Relaxed surfaces of CaMgSiO4 (Pnma)

Miller indices refer to the conventional cell with roughly a = 11.1 Å, b = 6.3 Å, c = 4.8 Å. A slab's termination, or an adsorbate's site, needn't be the most stable one. Unless it was free, the lattice is the bulk crystal's, which may come from another functional.

A (100) slab (4 Ca, 4 Mg, 16 O and 4 Si atoms), relaxed in r2SCAN:
28
Lattice="4.8148 0 0 0 6.3657 0 0 0 25.5264" pbc="T T F"
Ca 4.662 4.774 7.853
O 3.734 0.249 8.358
O 3.734 2.934 8.358
Si 4.358 1.591 9.061
O 1.142 1.591 9.244
O 1.245 4.774 9.466
Mg 2.378 0.061 9.985
Mg 2.378 3.122 9.985
O 3.588 1.591 10.543
O 3.663 4.774 10.826
Si 0.456 4.774 10.948
O 1.125 3.471 11.661
O 1.125 6.077 11.661
Ca 0.114 1.591 12.427
Ca 2.521 4.774 13.1
O 3.533 0.288 13.865
O 3.533 2.895 13.865
Si 2.863 1.591 14.578
O 1.255 1.591 14.7
O 1.181 4.774 14.983
Mg 4.785 3.244 15.541
Mg 4.785 6.305 15.541
O 3.652 1.591 16.061
O 3.549 4.774 16.282
Si 1.951 4.774 16.466
O 1.327 3.432 17.168
O 1.327 6.116 17.168
Ca 2.255 1.591 17.673

A (121) slab (16 Ca, 16 Mg, 64 O and 16 Si atoms), relaxed in r2SCAN:
112
Lattice="11.5434 0 0 4.0165 11.4045 0 0 0 25.3031" pbc="T T F"
O 5.382 3.377 7.525
O 9.302 0.033 7.906
O 6.09 0.754 8.023
O 11.86 1.276 8.16
O 13.985 7.652 8.201
Ca 7.064 4.534 8.306
Ca 9.377 10.038 8.254
O 10.994 8.732 8.429
O 8.215 7.938 8.451
Si 5.452 2.158 8.55
Si 13.364 6.256 8.583
O 11.861 5.824 8.727
O 5.541 8.672 8.7
Si 10.528 0.603 8.788
Mg 10.072 7.126 8.825
Mg 7.883 1.059 8.913
Mg 2.086 1.429 8.943
O 3.026 5.302 8.923
Mg 4.287 7.093 8.902
Ca 12.886 9.457 9.139
O 9.145 5.105 9.242
Si 6.818 7.82 9.226
Ca 11.066 3.593 9.306
O 6.136 6.278 9.268
O 4.027 1.882 9.376
O 6.707 2.647 9.596
O 9.735 1.823 9.653
O 14.793 10.888 9.989
O 1.366 2.766 10.301
O 9.263 10.525 10.493
O 2.093 0.311 10.618
O 11.913 11.291 10.567
Ca 3.335 3.921 10.718
Ca 5.023 9.695 10.744
Si 9.304 5.455 10.833
O 6.927 8.128 10.849
O 9.929 6.981 10.869
O 4.105 7.313 10.942
O 13.008 7.974 11.176
Mg 4.022 0.583 11.307
Mg 9.78 0.654 11.362
O 10.596 4.61 11.398
Mg 6.005 6.37 11.364
Si 10.541 11.041 11.377
Si 1.54 1.625 11.475
Mg 11.724 6.368 11.586
O 7.944 5.281 11.707
Si 2.732 7.137 11.782
Ca 6.989 2.974 11.85
O 5.156 4.517 11.93
O 2.111 5.599 11.855
Ca 8.813 8.696 11.972
O 5.895 0.982 12.121
O 11.737 1.366 12.315
O 2.892 2.086 12.27
O 10.697 9.999 12.63
O 8.879 2.024 12.673
O 5.141 9.937 13.033
O 7.839 10.656 12.988
O 13.681 11.041 13.182
Ca 10.764 3.327 13.331
O 5.922 6.423 13.448
O 2.877 7.506 13.373
Si 5.301 4.885 13.521
Ca 12.587 9.049 13.453
O 11.632 6.741 13.597
Mg 7.853 5.654 13.717
Si 6.493 10.397 13.828
Si 9.035 0.982 13.926
Mg 2.028 5.653 13.939
O 8.981 7.413 13.905
Mg 9.797 11.369 13.941
Mg 11.538 0.035 13.996
O 6.568 4.049 14.127
O 3.928 4.709 14.361
O 9.647 5.042 14.434
O 12.649 3.895 14.454
Si 10.273 6.568 14.47
Ca 3.01 2.328 14.559
Ca 4.698 8.102 14.586
O 1.923 0.307 14.685
O 7.664 0.732 14.736
O 10.314 1.498 14.81
O 6.667 9.257 15.002
O 4.784 1.134 15.314
O 9.841 10.2 15.65
O 12.869 9.376 15.707
O 4.006 10.141 15.927
O 13.44 5.744 16.035
Ca 8.511 8.429 15.997
Si 12.759 4.202 16.077
O 10.431 6.918 16.061
Ca 6.691 2.566 16.164
Mg 3.746 4.929 16.401
O 5.007 6.721 16.381
Mg 5.947 10.594 16.36
Mg 11.693 10.964 16.39
Si 5.032 0.015 16.515
Mg 9.504 4.896 16.478
O 2.492 3.351 16.604
O 7.716 6.198 16.576
Si 6.212 5.767 16.72
Si 14.124 9.865 16.753
O 8.583 3.29 16.874
O 11.361 4.085 16.852
Ca 10.2 1.985 17.049
Ca 12.513 7.489 16.998
O 5.591 4.371 17.102
O 7.716 10.747 17.143
O 13.487 11.269 17.28
O 6.258 0.585 17.397
O 14.194 8.646 17.778
